Relaxed surfaces of Hf2NC (R-3m)

Miller indices refer to the conventional cell with roughly a = 3.2 Å, c = 31.8 Å. A slab's termination, or an adsorbate's site, needn't be the most stable one. Unless it was free, the lattice is the bulk crystal's, which may come from another functional.

A (01-18) slab (10 C, 20 Hf and 10 N atoms), relaxed in r2SCAN:
40
Lattice="3.2462 0 0 0 12.9706 0 0 0 24.242" pbc="T T F"
C 0 3.299 7.518
C 0 12.916 7.471
Hf 1.623 1.613 7.596
N 0 6.535 7.601
N 0 9.605 7.551
Hf 1.623 11.36 7.606
Hf 1.623 4.832 7.671
Hf 1.623 8.08 7.685
C 1.623 1.634 9.8
Hf 0 3.208 9.845
N 1.623 4.872 9.823
N 1.623 8.063 9.774
C 1.623 11.299 9.764
Hf 0 12.958 9.846
Hf 0 6.448 9.893
Hf 0 9.743 9.893
C 0 0.016 12.124
Hf 1.623 1.593 12.086
N 0 3.252 12.116
Hf 1.623 4.846 12.121
N 0 6.441 12.126
C 0 9.676 12.118
Hf 1.623 11.332 12.121
Hf 1.623 8.099 12.156
Hf 0 3.244 14.349
Hf 0 12.92 14.349
N 1.623 4.821 14.419
Hf 0 6.484 14.397
C 1.623 8.059 14.442
Hf 0 9.705 14.396
N 1.623 1.63 14.468
C 1.623 11.364 14.478
Hf 1.623 1.613 16.557
N 0 3.158 16.641
Hf 1.623 4.86 16.571
Hf 1.623 8.08 16.646
Hf 1.623 11.303 16.636
N 0 0.088 16.691
C 0 6.393 16.724
C 0 9.747 16.771

A (0 1 -1 11) slab (12 C, 24 Hf and 12 N atoms), relaxed in r2SCAN with the first 18 atoms held:
48
Lattice="3.2462 0 0 1.6231 14.7747 0 0 0 26.7756" pbc="T T F"
Hf 1.623 8.676 11.219
N 3.246 10.336 11.528
Hf 1.623 11.897 11.74
N 3.246 13.458 11.953
Hf 3.246 0.343 12.261
C 1.623 1.894 12.463
Hf 3.246 3.529 12.747
C 1.623 5.164 13.031
Hf 3.246 6.714 13.233
N 1.623 8.374 13.542
Hf 3.246 9.936 13.754
N 1.623 11.497 13.967
Hf 3.246 13.157 14.275
C 1.623 14.707 14.477
Hf 1.623 1.567 14.761
C 3.246 3.202 15.045
Hf 1.623 4.753 15.248
N 3.246 6.413 15.556
N 3.246 14.541 7.671
Hf 3.246 1.04 7.83
N 1.623 2.666 8.001
Hf 3.246 4.287 8.3
C 1.623 5.849 8.416
Hf 3.246 7.451 8.786
C 1.623 9.111 8.955
Hf 3.246 10.581 9.344
N 1.623 12.255 9.54
Hf 3.246 13.764 9.546
N 3.246 0.639 9.914
Hf 1.623 2.337 10.283
C 3.246 3.873 10.436
Hf 1.623 5.51 10.763
C 3.246 7.129 10.985
Hf 1.623 8.005 15.734
N 3.246 9.551 15.989
Hf 1.623 11.192 16.239
C 3.247 12.739 16.51
Hf 1.623 14.384 16.744
C 1.623 1.252 17.12
Hf 3.247 2.871 17.268
N 1.623 4.538 17.509
Hf 3.246 6.077 17.646
N 1.623 7.562 17.988
Hf 3.246 9.237 18.135
C 1.623 10.739 18.53
Hf 3.247 12.344 18.684
C 1.623 14.011 19.081
Hf 1.623 0.689 19.224

A (01-18) slab (8 C, 16 Hf and 8 N atoms), relaxed in r2SCAN:
32
Lattice="3.2462 0 0 0 12.9706 0 0 0 21.9479" pbc="T T F"
C 0 3.296 7.511
N 0 9.612 7.547
C 0 12.916 7.463
Hf 1.623 1.607 7.588
N 0 6.537 7.595
Hf 1.623 11.358 7.612
Hf 1.623 4.833 7.652
Hf 1.623 8.092 7.695
N 1.623 4.878 9.745
C 1.623 1.633 9.78
Hf 0 3.207 9.842
N 1.623 8.074 9.766
C 1.623 11.302 9.775
Hf 0 12.952 9.842
Hf 0 6.454 9.92
Hf 0 9.748 9.896
Hf 1.623 4.863 12.028
Hf 1.623 1.57 12.052
Hf 1.623 8.111 12.105
Hf 1.623 11.336 12.106
C 0 0.015 12.173
N 0 3.244 12.182
N 0 6.439 12.202
C 0 9.684 12.168
Hf 0 3.225 14.253
Hf 0 6.484 14.296
Hf 0 12.93 14.336
N 1.623 1.706 14.401
N 1.623 4.78 14.353
C 1.623 8.022 14.437
Hf 0 9.711 14.36
C 1.623 11.372 14.485

A (01-18) slab with H added as an adsorbate (16 C, 1 H, 32 Hf and 16 N atoms), relaxed in r2SCAN with the first 32 atoms held:
65
Lattice="6.4924 0 0 0 12.9706 0 0 0 21.9479" pbc="T T F"
C 0 12.916 6.213
C 3.246 12.916 6.213
Hf 1.623 1.607 6.338
Hf 4.869 1.607 6.338
C 0 3.296 6.261
C 3.246 3.296 6.261
N 0 6.537 6.345
N 3.246 6.537 6.345
N 0 9.612 6.297
N 3.246 9.612 6.297
Hf 1.623 4.833 6.402
Hf 4.869 4.833 6.402
Hf 1.623 8.092 6.445
Hf 4.869 8.092 6.445
Hf 1.623 11.358 6.362
Hf 4.869 11.358 6.362
C 1.623 1.633 8.53
C 4.869 1.633 8.53
N 1.623 4.878 8.495
N 4.869 4.878 8.495
N 1.623 8.074 8.516
N 4.869 8.074 8.516
C 1.623 11.302 8.525
C 4.869 11.302 8.525
Hf 0 3.207 8.592
Hf 3.246 3.207 8.592
Hf 0 9.748 8.646
Hf 3.246 9.748 8.646
Hf 0 12.952 8.592
Hf 3.246 12.952 8.592
Hf 0 6.454 8.67
Hf 3.246 6.454 8.67
Hf 1.604 1.59 10.821
Hf 4.889 1.59 10.821
Hf 1.601 4.835 10.798
Hf 4.891 4.836 10.798
C 0 0.019 10.928
C 3.246 0.021 10.919
N 3.246 3.246 10.95
N 0 3.256 10.907
Hf 1.622 8.106 10.856
Hf 4.87 8.106 10.856
C 0 9.683 10.919
C 3.246 9.682 10.917
Hf 1.623 11.338 10.858
Hf 4.869 11.338 10.858
N 0 6.431 10.965
N 3.246 6.426 10.959
Hf 3.245 3.225 13.026
Hf 3.246 6.48 13.048
N 1.633 1.693 13.137
N 4.858 1.692 13.137
N 1.634 4.789 13.07
N 4.858 4.789 13.071
Hf 0 6.475 13.062
Hf 0 9.708 13.11
Hf 3.246 9.711 13.111
Hf 0 12.927 13.096
Hf 3.246 12.936 13.081
C 1.622 8.02 13.184
C 4.869 8.02 13.184
C 1.623 11.369 13.233
C 4.869 11.369 13.233
Hf 6.491 3.216 13.262
H 6.492 3.349 15.145

A (01-18) slab with H added as an adsorbate (16 C, 1 H, 32 Hf and 16 N atoms), relaxed in r2SCAN with the first 32 atoms held:
65
Lattice="6.4924 0 0 0 12.9706 0 0 0 21.9479" pbc="T T F"
C 0 12.916 6.213
C 3.246 12.916 6.213
Hf 1.623 1.607 6.338
Hf 4.869 1.607 6.338
C 0 3.296 6.261
C 3.246 3.296 6.261
N 0 6.537 6.345
N 3.246 6.537 6.345
N 0 9.612 6.297
N 3.246 9.612 6.297
Hf 1.623 4.833 6.402
Hf 4.869 4.833 6.402
Hf 1.623 8.092 6.445
Hf 4.869 8.092 6.445
Hf 1.623 11.358 6.362
Hf 4.869 11.358 6.362
C 1.623 1.633 8.53
C 4.869 1.633 8.53
N 1.623 4.878 8.495
N 4.869 4.878 8.495
N 1.623 8.074 8.516
N 4.869 8.074 8.516
C 1.623 11.302 8.525
C 4.869 11.302 8.525
Hf 0 3.207 8.592
Hf 3.246 3.207 8.592
Hf 0 9.748 8.646
Hf 3.246 9.748 8.646
Hf 0 12.952 8.592
Hf 3.246 12.952 8.592
Hf 0 6.454 8.67
Hf 3.246 6.454 8.67
Hf 1.623 1.574 10.8
Hf 4.869 1.582 10.793
Hf 1.623 4.867 10.772
Hf 4.869 4.866 10.772
Hf 1.623 8.101 10.844
Hf 4.869 8.096 10.83
Hf 4.869 11.337 10.85
C 0.004 0.014 10.932
C 3.242 0.014 10.932
N 0.001 3.246 10.93
N 3.245 3.246 10.93
N 0.002 6.436 10.948
N 3.244 6.436 10.948
C 0.001 9.686 10.921
C 3.245 9.686 10.921
Hf 1.623 11.326 10.854
Hf 0.003 3.244 12.999
Hf 3.242 3.243 12.999
Hf 0.001 6.475 13.034
Hf 3.245 6.475 13.034
Hf 3.284 0.009 13.074
Hf 6.454 0.009 13.074
N 1.623 1.715 13.149
N 1.623 4.786 13.11
N 4.869 4.788 13.117
Hf 3.278 9.671 13.084
Hf 6.46 9.671 13.084
N 4.869 1.694 13.163
C 1.623 8.027 13.195
C 4.869 8.032 13.184
C 4.869 11.385 13.234
C 1.623 11.404 13.294
H 1.624 10.963 14.332
